Relaxed structures: P63/mmc Sr(10-10) on C2/c Pd5B2(201)

4 cells of Sr(10-10) on 3 of Pd5B2(201), with [2-423] along [1-3-2]; the film is strained by +4.8% and +4.5% in the plane and −2.7% along its normal. The learned potential PET-MAD placed the film on the substrate, for up to three pairs of terminations. DFT then relaxed up to 6 Å on each side of the interface, with the rest of the substrate held and the rest of the film rigid, and the same atoms of each slab alone.

The interface (B36Pd90Sr32), relaxed in r2SCAN+rVV10:
158
Lattice="-7.4441 -8.9328 0 7.4441 -8.9328 0 0 0 38.4" pbc="T T F"
Pd -5.521 -10.804 7.445
Pd -0.558 -10.804 7.445
Pd 4.405 -10.804 7.445
Pd -2.929 -12.411 7.468
Pd 2.034 -12.411 7.468
Pd -0.447 -3.478 7.468
Pd -4.764 -7.228 7.566
Pd 0.199 -7.228 7.566
Pd 5.162 -7.228 7.566
B -6.117 -8.793 7.699
B -1.154 -8.793 7.699
B 3.809 -8.793 7.699
B 1.357 -14.309 7.941
Pd -3.061 -9.504 7.866
Pd 1.902 -9.504 7.866
Pd 6.864 -9.504 7.866
B -1.125 -5.376 7.941
B 3.838 -5.376 7.941
Pd 0.286 -15.935 8.649
Pd -2.196 -7.003 8.649
Pd 2.767 -7.003 8.649
B -3.983 -11.162 8.877
B 0.98 -11.162 8.877
B -1.501 -2.229 8.877
Pd 0.097 -13.024 9.218
Pd -2.385 -4.091 9.218
Pd 2.578 -4.091 9.218
Pd -2.301 -14.244 9.499
Pd 2.662 -14.244 9.499
Pd 0.181 -5.311 9.499
Pd -5.257 -9.189 9.552
Pd -0.294 -9.189 9.552
Pd 4.669 -9.189 9.552
B -4.015 -7.285 9.675
B 0.948 -7.285 9.675
B 5.911 -7.285 9.675
Pd -2.135 -11.374 9.964
Pd 2.827 -11.374 9.964
Pd 0.346 -2.441 9.964
Pd -2.894 -8.8 10.806
Pd 2.069 -8.8 10.806
Pd 7.031 -8.8 10.806
B -1.027 -12.896 11.119
B 3.936 -12.896 11.119
B 1.454 -3.964 11.119
Pd -0.286 -14.897 11.316
Pd -4.628 -11.19 11.323
Pd 0.334 -11.19 11.323
Pd 5.297 -11.19 11.323
Pd -2.767 -5.964 11.316
Pd 2.196 -5.964 11.316
Pd -5.267 -7.26 11.39
Pd -0.305 -7.26 11.39
Pd 4.658 -7.26 11.39
B -5.981 -9.285 11.634
B -1.018 -9.285 11.634
B 3.944 -9.285 11.634
Pd -2.926 -13.331 11.968
Pd 2.037 -13.331 11.968
Pd -0.445 -4.398 11.968
Pd -2.018 -10.79 12.778
Pd 2.951 -10.786 12.763
Pd 0.474 -1.862 12.778
B 1.005 -14.871 13.069
B -1.463 -5.953 13.053
B 3.47 -5.934 13.087
Pd -4.555 -9.249 13.224
Pd 0.362 -16.886 13.332
Pd -0.367 -13.06 13.296
Pd 5.363 -9.252 13.26
Pd 0.38 -9.235 13.262
Pd -2.121 -7.95 13.334
Pd 2.847 -7.944 13.346
Pd -2.813 -4.124 13.306
Pd 2.131 -4.147 13.314
B 0.992 -11.267 13.445
B -3.968 -11.297 13.458
B -1.463 -2.363 13.467
Pd -4.483 -6.373 13.814
Pd -2.035 -15.305 13.86
Pd 0.462 -6.374 13.877
Pd 2.033 -12.714 14.698
Pd -2.918 -12.712 14.778
Pd -0.383 -3.772 14.782
B 1.489 -7.898 15.007
B 6.423 -7.93 14.963
B -3.462 -7.834 15.046
Pd 0.329 -14.947 15.219
Pd -5.275 -11.164 15.188
Pd -0.349 -11.17 15.217
Pd 4.631 -11.146 15.188
Pd -2.114 -6.018 15.209
Pd 2.133 -9.9 15.287
Pd -2.811 -9.845 15.311
Pd 2.8 -6.026 15.269
Pd -0.322 -0.976 15.341
B -3.478 -4.197 15.444
B -0.961 -13.15 15.478
B 1.557 -4.168 15.604
Pd -5.429 -8.297 15.685
Pd 4.516 -8.279 15.818
Pd -0.408 -8.211 15.879
Pd -4.534 -5.719 16.579
Pd -2.016 -14.612 16.688
B -1.326 -9.907 16.769
Pd 0.515 -5.582 16.816
B 3.515 -9.824 16.912
B -6.413 -9.659 17.042
Pd -0.392 -16.831 17.146
Pd -2.052 -4.183 17.122
Pd 0.517 -13.116 17.178
Pd 2.159 -8 17.24
Pd -2.834 -7.833 17.21
B 0.982 -15.185 17.334
Pd 2.916 -11.805 17.266
B 3.549 -6.371 17.284
B -1.435 -6.263 17.298
Pd 2.994 -4.294 17.345
Pd -2.053 -11.767 17.376
Pd 0.54 -2.726 17.417
Pd -4.43 -10.204 17.6
Pd 5.381 -10.331 17.737
Pd 0.473 -10.233 17.717
Pd -5.408 -7.781 18.371
Pd 4.625 -7.725 18.573
Pd -0.28 -7.454 18.623
Sr -1.106 -14.034 19.42
Sr -4.307 -5.375 19.497
Sr -1.954 -9.492 19.58
Sr -0.715 -4.407 19.594
Sr 2.848 -10.262 19.786
Sr -0.176 -0.259 19.822
Sr -4.731 -11.707 20.007
Sr 2.313 -6.531 19.97
Sr -1.47 -6.999 22.688
Sr 5.539 -7.071 22.837
Sr -1.529 -11.58 22.985
Sr -1.718 -2.561 22.982
Sr 2.055 -13.704 23.843
Sr -5.389 -9.238 23.843
Sr 2.055 -9.238 23.843
Sr 2.055 -4.771 23.843
Sr -1.669 -13.703 26.344
Sr -1.669 -9.237 26.344
Sr 5.775 -9.237 26.344
Sr -1.669 -4.771 26.344
Sr 2.054 -11.473 27.433
Sr -5.39 -7.007 27.433
Sr 2.054 -7.007 27.433
Sr 2.054 -2.54 27.433
Sr -1.663 -11.477 29.953
Sr -1.663 -7.011 29.953
Sr 5.781 -7.011 29.953
Sr -1.663 -2.545 29.953
Sr 2.054 -13.713 30.937
Sr -5.39 -9.247 30.937
Sr 2.054 -9.247 30.937
Sr 2.054 -4.78 30.937

The strained slab of P63/mmc Sr(10-10) alone (Sr32), relaxed in r2SCAN+rVV10:
32
Lattice="-7.4441 -8.9328 0 7.4441 -8.9328 0 0 0 25.6" pbc="T T F"
Sr -1.511 -13.727 6.957
Sr -1.511 -9.261 6.957
Sr 5.933 -9.261 6.957
Sr -1.511 -4.795 6.957
Sr -5.229 -11.492 7.942
Sr 2.215 -11.492 7.942
Sr -5.229 -7.025 7.942
Sr 2.215 -7.025 7.942
Sr -1.511 -15.953 10.461
Sr -1.511 -11.487 10.461
Sr -1.511 -7.02 10.461
Sr -1.511 -2.554 10.461
Sr 2.211 -13.718 11.549
Sr -5.233 -9.252 11.549
Sr 2.211 -9.252 11.549
Sr 2.211 -4.785 11.549
Sr -1.513 -13.717 14.05
Sr -1.513 -9.251 14.05
Sr 5.931 -9.251 14.05
Sr -1.513 -4.784 14.05
Sr -5.234 -11.487 15.139
Sr 2.21 -11.487 15.139
Sr -5.234 -7.021 15.139
Sr 2.21 -7.021 15.139
Sr -1.507 -15.958 17.659
Sr -1.507 -11.491 17.659
Sr -1.507 -7.025 17.659
Sr -1.507 -2.558 17.659
Sr 2.21 -13.727 18.643
Sr -5.234 -9.261 18.643
Sr 2.21 -9.261 18.643
Sr 2.21 -4.794 18.643

The interface (B36Pd90Sr32), relaxed in r2SCAN+rVV10:
158
Lattice="-7.4441 -8.9328 0 7.4441 -8.9328 0 0 0 38.4" pbc="T T F"
Pd 0.637 -16.444 7.179
Pd -1.845 -7.511 7.179
Pd 3.118 -7.512 7.179
Pd -0.405 -13.967 7.917
Pd -2.887 -5.034 7.917
Pd 2.076 -5.034 7.917
Pd -2.905 -12.529 8.21
Pd 2.058 -12.529 8.21
Pd -5.383 -11.026 8.24
Pd -0.42 -11.026 8.24
Pd 4.542 -11.026 8.24
Pd -0.424 -3.596 8.21
B -5.842 -8.952 8.276
B -0.879 -8.952 8.276
B 4.084 -8.952 8.276
B 1.505 -14.563 8.419
Pd -4.428 -7.331 8.432
Pd 0.534 -7.331 8.432
Pd 5.497 -7.331 8.432
B -0.976 -5.63 8.419
B 3.987 -5.63 8.419
Pd -2.844 -9.615 8.743
Pd 2.119 -9.614 8.743
Pd -0.363 -0.682 8.743
B -3.871 -11.209 9.684
B 1.092 -11.209 9.684
B -1.389 -2.276 9.684
Pd 0.543 -15.936 9.821
Pd -1.938 -7.004 9.821
Pd 3.025 -7.004 9.821
Pd -2.154 -14.261 10.231
Pd 2.808 -14.261 10.231
Pd 0.327 -5.328 10.231
Pd 0.317 -13.009 10.338
Pd -5.186 -9.29 10.291
Pd -0.223 -9.29 10.291
Pd 4.739 -9.291 10.291
Pd -2.165 -4.077 10.338
Pd 2.798 -4.077 10.338
B -3.912 -7.315 10.538
B 1.051 -7.315 10.538
B 6.014 -7.315 10.538
Pd -2.073 -11.427 10.822
Pd 2.889 -11.427 10.822
Pd 0.408 -2.494 10.822
Pd -2.9 -8.869 11.71
Pd 2.063 -8.869 11.71
Pd 7.026 -8.869 11.71
B -1.005 -12.916 12.014
B 3.958 -12.916 12.014
B 1.477 -3.983 12.014
Pd -5.303 -7.31 12.173
Pd -0.34 -7.31 12.173
Pd 4.622 -7.31 12.173
Pd -0.358 -14.949 12.264
Pd -4.601 -11.143 12.263
Pd 0.362 -11.143 12.263
Pd 5.325 -11.143 12.263
Pd -2.84 -6.016 12.264
Pd 2.123 -6.016 12.264
B -5.927 -9.345 12.41
B -0.964 -9.345 12.41
B 3.998 -9.345 12.41
Pd -2.94 -13.378 12.762
Pd 2.023 -13.378 12.762
Pd -0.459 -4.445 12.762
Pd -2.018 -10.829 13.602
Pd 2.947 -10.82 13.642
Pd 0.477 -1.917 13.592
B 1.069 -14.976 13.827
B -1.415 -6.027 13.845
B 3.49 -5.984 13.893
Pd 0.341 -16.959 14.174
Pd -0.329 -12.992 14.185
Pd -4.622 -9.237 14.198
Pd 0.346 -9.238 14.203
Pd 5.28 -9.237 14.188
Pd -2.123 -8.015 14.171
Pd 2.83 -7.998 14.18
Pd -2.788 -4.101 14.198
Pd 2.176 -4.132 14.226
B -3.935 -11.268 14.374
B 1.024 -11.266 14.374
B -1.449 -2.337 14.387
Pd -2.047 -15.338 14.662
Pd -4.492 -6.411 14.7
Pd 0.471 -6.407 14.734
Pd -2.831 -12.73 15.575
Pd 2.119 -12.719 15.607
Pd -0.319 -3.82 15.582
B 6.311 -7.974 15.757
B -3.48 -7.938 15.816
B 1.466 -7.925 15.804
Pd 0.378 -14.943 15.902
Pd -2.056 -6.061 15.97
Pd 4.71 -11.115 16.142
Pd -2.715 -9.908 16.137
Pd 2.861 -6.113 16.067
Pd -0.284 -1.003 16.078
Pd -5.165 -11.128 16.168
Pd -0.195 -11.123 16.201
Pd 2.195 -9.843 16.232
B -0.843 -13.124 16.405
B -3.332 -4.189 16.36
B 1.645 -4.216 16.418
Pd -5.233 -8.334 17
Pd 4.541 -8.345 16.965
Pd -0.153 -8.335 17.122
Pd -1.938 -14.737 17.407
Pd -4.31 -5.765 17.477
B 1.259 -15.452 17.731
B -6.537 -9.844 17.734
Pd 0.696 -5.776 17.656
B -1.432 -9.905 17.753
Pd -0.29 -16.861 17.874
B 3.303 -9.847 17.915
B -1.229 -6.407 17.888
Pd -2.66 -7.919 18.001
B 3.637 -6.483 18.032
Pd -1.748 -4.335 17.993
Pd 0.587 -13.518 18.147
Pd -1.84 -11.94 18.086
Pd 3.135 -11.941 18.114
Pd 3.139 -4.383 18.113
Pd 0.597 -2.913 18.066
Pd 2.351 -8 18.552
Sr -4.048 -10.406 19.254
Sr 5.694 -10.322 19.353
Sr 0.906 -10.899 19.492
Sr -3.421 -5.224 20.138
Sr -1.835 -14.069 20.202
Sr -0.739 -7.968 20.3
Sr -6.319 -7.648 20.381
Sr 1.031 -4.625 20.361
Sr 3.201 -7.941 21.937
Sr -3.874 -12.122 23.252
Sr 3.411 -12.141 23.275
Sr -3.756 -7.8 23.374
Sr -0.21 -14.474 24.139
Sr -0.21 -10.008 24.139
Sr -0.21 -5.542 24.139
Sr -0.21 -1.075 24.139
Sr -3.934 -10.007 26.64
Sr 3.51 -10.007 26.64
Sr -3.934 -5.541 26.64
Sr 3.51 -5.541 26.64
Sr -0.211 -16.709 27.729
Sr -0.211 -12.243 27.729
Sr -0.211 -7.777 27.729
Sr -0.211 -3.31 27.729
Sr -3.928 -12.247 30.248
Sr 3.516 -12.247 30.248
Sr -3.928 -7.781 30.248
Sr 3.516 -7.781 30.248
Sr -0.211 -14.483 31.233
Sr -0.211 -10.017 31.233
Sr -0.211 -5.55 31.233
Sr -0.211 -1.084 31.233

The interface (B36Pd90Sr32), relaxed in r2SCAN+rVV10:
158
Lattice="-7.4441 -8.9328 0 7.4441 -8.9328 0 0 0 38.4" pbc="T T F"
Pd -0.508 -13.964 7.347
Pd -2.99 -5.031 7.347
Pd 1.973 -5.031 7.347
Pd -2.989 -12.436 7.653
Pd 1.973 -12.436 7.653
Pd -5.509 -10.966 7.74
Pd -0.547 -10.967 7.74
Pd 4.416 -10.967 7.74
Pd -0.508 -3.503 7.653
Pd -4.709 -7.313 7.78
Pd 0.253 -7.313 7.78
Pd 5.216 -7.313 7.78
B -6.051 -8.915 7.938
B -1.088 -8.915 7.938
B 3.874 -8.915 7.938
B 1.347 -14.376 8.068
Pd -3.021 -9.562 8.085
Pd 1.942 -9.562 8.085
Pd 6.905 -9.562 8.085
B -1.134 -5.444 8.068
B 3.828 -5.444 8.068
Pd 0.381 -16.055 9
Pd -2.101 -7.122 9
Pd 2.862 -7.122 9
B -3.938 -11.167 9.153
B 1.025 -11.167 9.153
B -1.457 -2.234 9.153
Pd -2.212 -14.27 9.65
Pd 2.751 -14.27 9.65
Pd 0.27 -5.338 9.65
Pd 0.263 -13.009 9.736
Pd -2.219 -4.076 9.736
Pd 2.744 -4.076 9.736
Pd -5.205 -9.25 9.791
Pd -0.242 -9.25 9.791
Pd 4.721 -9.25 9.791
B -3.995 -7.327 9.889
B 0.968 -7.327 9.889
B 5.931 -7.327 9.889
Pd -2.1 -11.408 10.223
Pd 2.863 -11.408 10.223
Pd 0.382 -2.475 10.223
Pd -2.883 -8.827 11.101
Pd 2.08 -8.827 11.101
Pd 7.042 -8.827 11.101
B -1.019 -12.899 11.444
B 3.944 -12.899 11.444
B 1.462 -3.966 11.444
Pd -0.343 -14.944 11.641
Pd -5.295 -7.275 11.603
Pd -0.332 -7.275 11.603
Pd 4.631 -7.275 11.603
Pd -2.824 -6.011 11.641
Pd 2.138 -6.011 11.641
Pd -4.605 -11.15 11.665
Pd 0.358 -11.151 11.665
Pd 5.321 -11.151 11.665
B -5.955 -9.307 11.885
B -0.992 -9.307 11.885
B 3.971 -9.307 11.885
Pd -2.939 -13.37 12.185
Pd 2.024 -13.37 12.185
Pd -0.457 -4.437 12.185
Pd -2.016 -10.822 13.026
Pd 0.471 -1.891 13.048
Pd 2.954 -10.796 13.066
B 0.964 -14.892 13.315
B -1.471 -5.989 13.277
B 3.453 -5.95 13.333
Pd 0.36 -16.909 13.621
Pd -0.349 -13.072 13.578
Pd -4.6 -9.222 13.576
Pd 0.412 -9.208 13.566
Pd 5.349 -9.212 13.573
Pd -2.11 -8.005 13.56
Pd 2.862 -7.973 13.622
Pd -2.802 -4.117 13.602
Pd 2.142 -4.149 13.605
B 1.016 -11.266 13.735
B -3.946 -11.264 13.762
B -1.456 -2.318 13.791
Pd -4.572 -6.367 14.098
Pd 0.414 -6.383 14.142
Pd -2.098 -15.336 14.151
Pd -2.853 -12.756 14.978
Pd 2.073 -12.683 15.015
Pd -0.369 -3.811 15.052
B 6.402 -7.955 15.239
B -3.5 -7.892 15.191
B 1.446 -7.929 15.204
Pd -0.282 -11.124 15.427
Pd -2.156 -6.102 15.391
Pd 0.248 -14.96 15.457
Pd -5.241 -11.177 15.501
Pd 4.642 -11.093 15.484
Pd -2.745 -9.829 15.548
Pd 2.741 -6.087 15.513
Pd -0.292 -0.971 15.602
Pd 2.184 -9.824 15.712
B -3.423 -4.137 15.741
B -0.927 -13.075 15.865
B 1.524 -4.208 15.887
Pd -5.314 -8.204 16.215
Pd -0.333 -8.178 16.305
Pd 4.573 -8.18 16.283
Pd -4.409 -5.692 16.886
B -6.238 -9.893 17.1
Pd -1.903 -14.612 17.204
B 1.104 -15.304 17.302
B -1.518 -9.738 17.292
B -1.365 -6.321 17.32
Pd 0.585 -5.697 17.27
Pd -1.921 -4.27 17.304
Pd 0.641 -13.19 17.449
Pd -1.984 -11.755 17.436
B 3.578 -9.796 17.351
B 3.57 -6.331 17.409
Pd 3.119 -4.213 17.381
Pd -0.185 -16.908 17.526
Pd -2.777 -7.898 17.507
Pd 3.075 -11.826 17.632
Pd 0.567 -2.87 17.674
Pd 2.284 -7.97 17.791
Pd -4.318 -10.27 17.926
Pd 0.445 -10.341 17.934
Pd 5.56 -10.305 17.975
Sr 5.044 -7.799 19.496
Sr -0.604 -7.996 19.592
Sr -4.784 -5.948 19.727
Sr -1.009 -12.801 19.857
Sr 2.202 -4.999 19.91
Sr -6.254 -9.661 19.979
Sr -1.511 -3.596 19.984
Sr 2.404 -10.442 20.121
Sr -2.641 -10.19 22.794
Sr -2.444 -14.686 23.208
Sr 5.149 -10.135 23.176
Sr -2.428 -5.773 23.197
Sr 1.272 -12.404 24.011
Sr -6.172 -7.938 24.011
Sr 1.272 -7.938 24.011
Sr 1.272 -3.471 24.011
Sr -2.452 -12.403 26.512
Sr -2.452 -7.937 26.512
Sr 4.992 -7.937 26.512
Sr -2.452 -3.47 26.512
Sr 1.271 -14.639 27.601
Sr -6.174 -10.173 27.601
Sr 1.271 -10.173 27.601
Sr 1.271 -5.707 27.601
Sr -2.446 -14.644 30.12
Sr -2.446 -10.177 30.12
Sr 4.998 -10.177 30.12
Sr -2.446 -5.711 30.12
Sr 1.27 -12.413 31.105
Sr -6.174 -7.947 31.105
Sr 1.27 -7.947 31.105
Sr 1.27 -3.48 31.105
